Relaxed structures: I4/mmm HfH2(101) on F-43m BeS(110)

7 cells of HfH2(101) on 4 of BeS(110), with [1-3-1] along [1-1-2]; the film is strained by +1.8% and −1.4% in the plane and +0.0% along its normal. The learned potential PET-MAD placed the film on the substrate, for up to three pairs of terminations. DFT then relaxed up to 6 Å on each side of the interface, with the rest of the substrate held and the rest of the film rigid, and the same atoms of each slab alone.

The interface (44 Be, 56 H, 28 Hf and 44 S atoms), relaxed in r2SCAN+rVV10:
172
Lattice="3.4399 4.8647 0 -10.3196 4.8647 0 0 0 43.2" pbc="T T F"
S -5.162 3.59 7.279
S -1.722 3.59 7.279
S 1.717 3.59 7.279
S -5.162 8.455 7.279
Be -6.882 4.526 7.77
Be -3.442 4.526 7.77
Be -0.002 4.526 7.77
Be -6.882 9.39 7.77
Be -5.158 2.434 9.029
Be -1.718 2.434 9.029
Be 1.722 2.434 9.029
Be -5.158 7.299 9.029
S 0.002 1.22 9.087
S -6.878 6.085 9.087
S -3.438 6.085 9.087
S 0.002 6.085 9.087
S -5.159 3.641 10.785
S -1.719 3.641 10.785
S 1.72 3.641 10.785
Be -6.879 4.861 10.815
Be -3.439 4.861 10.815
Be 0.001 4.861 10.815
S -5.159 8.506 10.785
Be -6.879 9.726 10.815
S 0 1.216 12.508
Be -5.16 2.432 12.508
Be -1.72 2.432 12.508
Be 1.72 2.432 12.508
S -6.88 6.081 12.508
S -3.44 6.081 12.508
S 0 6.081 12.508
Be -5.16 7.297 12.508
Be 0 0 14.228
S -5.16 3.648 14.228
S -1.72 3.648 14.228
S 1.72 3.649 14.228
Be -6.88 4.865 14.228
Be -3.44 4.865 14.228
Be 0 4.865 14.228
S -5.16 8.513 14.228
S 0 1.216 15.948
Be -5.16 2.432 15.948
Be -1.72 2.432 15.948
Be 1.72 2.432 15.948
S -6.88 6.081 15.948
S -3.44 6.081 15.948
S 0 6.081 15.948
Be -5.16 7.297 15.948
Be 0 0 17.668
S -5.16 3.648 17.668
S -1.72 3.648 17.668
S 1.72 3.649 17.668
Be -6.88 4.865 17.668
Be -3.44 4.865 17.668
Be 0 4.865 17.668
S -5.16 8.513 17.668
S 0 1.216 19.388
Be -5.16 2.432 19.388
Be -1.72 2.432 19.388
Be 1.72 2.432 19.388
S -6.88 6.081 19.388
S -3.44 6.081 19.388
S 0 6.081 19.388
Be -5.16 7.297 19.388
Be -0.001 0.004 21.1
S -5.156 3.64 21.133
S -1.696 3.667 21.091
S 1.72 3.663 21.108
Be -6.9 4.817 21.091
Be -3.428 4.854 21.079
Be 0.005 4.906 21.138
S -5.191 8.488 21.08
S -3.446 6.082 22.745
Be -5.217 7.166 22.722
S 0.007 1.247 22.827
Be -1.682 2.495 22.834
S -6.924 5.973 22.836
Be -8.566 7.271 22.776
Be -5.185 2.445 22.889
S 0.042 6.169 22.874
S -1.631 3.826 24.432
S -5.259 8.345 24.376
Be -6.815 9.642 24.407
S 1.781 3.598 24.545
Be -7.132 4.739 24.543
Be -3.427 4.918 24.477
Be 0.109 4.931 24.56
S -5.103 3.643 24.769
H -3.554 6.012 25.345
H 0.292 0.459 25.928
H -2.054 2.137 26.329
H -6.75 6.511 26.257
H -1.621 5.71 26.363
H -3.795 7.823 26.532
H 0.787 3.628 26.719
Hf -8.681 6.738 26.823
Hf -3.924 2.392 26.925
Hf 1.929 5.212 26.936
Hf -1.079 3.841 26.983
Hf -5.651 8.114 26.973
Hf -6.248 4.663 27.079
Hf -3.349 5.972 27.221
H -0.358 1.973 27.608
H -2.963 4.047 27.598
H -7.639 8.284 27.577
H -5.708 2.788 27.741
H -8.172 4.926 27.659
H 0.068 5.468 27.715
H -5.248 6.299 27.732
H -8.95 6.705 28.923
H -4.035 2.492 28.986
H -1.112 3.85 29.04
H 1.842 5.266 28.969
H -6.004 8.103 29.019
H -6.484 4.644 29.076
H -3.553 5.981 29.2
Hf -0.51 2.02 29.699
Hf 2.418 3.433 29.695
Hf -2.98 4.094 29.738
Hf -8.398 4.856 29.708
Hf -0.053 5.498 29.711
Hf -5.426 6.256 29.78
Hf -2.458 7.63 29.782
H 0.009 0.183 30.379
H -2.428 2.241 30.383
H 0.507 3.655 30.377
H -4.884 4.401 30.414
H -1.945 5.745 30.416
H -7.358 6.473 30.38
H -4.387 7.891 30.409
H -0.816 2.067 31.749
H 2.132 3.457 31.749
H -3.273 4.152 31.749
H -8.679 4.847 31.749
H -0.325 5.542 31.749
H -5.73 6.237 31.749
H -2.782 7.627 31.749
Hf -0.257 0.218 32.412
Hf -2.714 2.303 32.412
Hf 0.234 3.693 32.412
Hf -5.171 4.388 32.412
Hf -2.223 5.778 32.412
Hf -7.628 6.473 32.412
Hf -4.68 7.863 32.412
H 0.798 1.847 33.144
H -4.607 2.542 33.144
H -1.659 3.932 33.144
H -7.064 4.627 33.144
H 1.29 5.322 33.144
H -4.116 6.017 33.144
H -6.573 8.102 33.144
H -0.48 0.243 34.485
H -2.937 2.328 34.485
H 0.012 3.718 34.485
H -5.394 4.413 34.485
H -2.445 5.803 34.485
H -7.851 6.497 34.485
H -4.902 7.887 34.485
Hf 0.552 1.869 35.16
Hf -4.853 2.564 35.16
Hf -1.905 3.954 35.16
Hf -7.31 4.649 35.16
Hf 1.044 5.344 35.16
Hf -4.362 6.039 35.16
Hf -6.819 8.124 35.16
H -1.301 2.108 35.972
H 1.647 3.498 35.972
H -3.758 4.193 35.972
H -9.164 4.888 35.972
H -0.81 5.582 35.972
H -6.215 6.277 35.972
H -3.267 7.667 35.972

The strained slab of I4/mmm HfH2(101) alone (56 H and 28 Hf atoms), relaxed in r2SCAN+rVV10:
84
Lattice="3.4399 4.8647 0 -10.3196 4.8647 0 0 0 23.04" pbc="T T F"
H -1.775 2.268 6.64
H 1.173 3.658 6.64
H -4.233 4.353 6.639
H -9.638 5.048 6.64
H -1.284 5.743 6.639
H -6.69 6.437 6.639
H -3.741 7.827 6.639
Hf -3.617 2.499 7.498
Hf -0.669 3.889 7.498
Hf -6.074 4.584 7.498
Hf 2.28 5.279 7.498
Hf -3.126 5.974 7.498
Hf -8.531 6.669 7.498
Hf -5.583 8.059 7.498
H -0.132 2.042 8.109
H -5.538 2.737 8.109
H -2.59 4.127 8.109
H -7.995 4.822 8.109
H 0.359 5.517 8.109
H -5.047 6.212 8.109
H -7.504 8.297 8.109
H -3.893 2.521 9.461
H -0.945 3.911 9.461
H -6.35 4.606 9.461
H 2.004 5.301 9.461
H -3.402 5.996 9.461
H -8.807 6.691 9.461
H -5.859 8.081 9.461
Hf -0.414 2.062 10.178
Hf -5.819 2.757 10.178
Hf -2.871 4.147 10.178
Hf -8.277 4.842 10.178
Hf 0.078 5.537 10.178
Hf -5.328 6.232 10.178
Hf -7.785 8.317 10.178
H 0.135 0.211 10.847
H -2.322 2.296 10.847
H 0.627 3.686 10.847
H -4.779 4.381 10.847
H -1.83 5.771 10.847
H -7.236 6.466 10.847
H -4.287 7.856 10.847
H -0.702 2.08 12.195
H 2.246 3.47 12.195
H -3.159 4.165 12.195
H -8.565 4.86 12.195
H -0.211 5.555 12.195
H -5.616 6.25 12.195
H -2.668 7.64 12.195
Hf -0.143 0.231 12.858
Hf -2.6 2.315 12.858
Hf 0.348 3.705 12.858
Hf -5.057 4.4 12.858
Hf -2.109 5.79 12.858
Hf -7.515 6.485 12.858
Hf -4.566 7.875 12.858
H 0.912 1.859 13.591
H -4.493 2.554 13.591
H -1.545 3.944 13.591
H -6.951 4.639 13.591
H 1.403 5.334 13.591
H -4.002 6.029 13.591
H -6.459 8.114 13.591
H -0.366 0.255 14.932
H -2.823 2.34 14.932
H 0.125 3.73 14.932
H -5.28 4.425 14.932
H -2.332 5.815 14.932
H -7.737 6.51 14.932
H -4.789 7.9 14.932
Hf 0.666 1.882 15.607
Hf -4.74 2.577 15.607
Hf -1.791 3.967 15.607
Hf -7.197 4.662 15.607
Hf 1.157 5.357 15.607
Hf -4.248 6.051 15.607
Hf -6.705 8.136 15.607
H -1.188 2.12 16.418
H 1.761 3.51 16.418
H -3.645 4.205 16.418
H -9.05 4.9 16.418
H -0.696 5.595 16.418
H -6.102 6.29 16.418
H -3.153 7.68 16.418
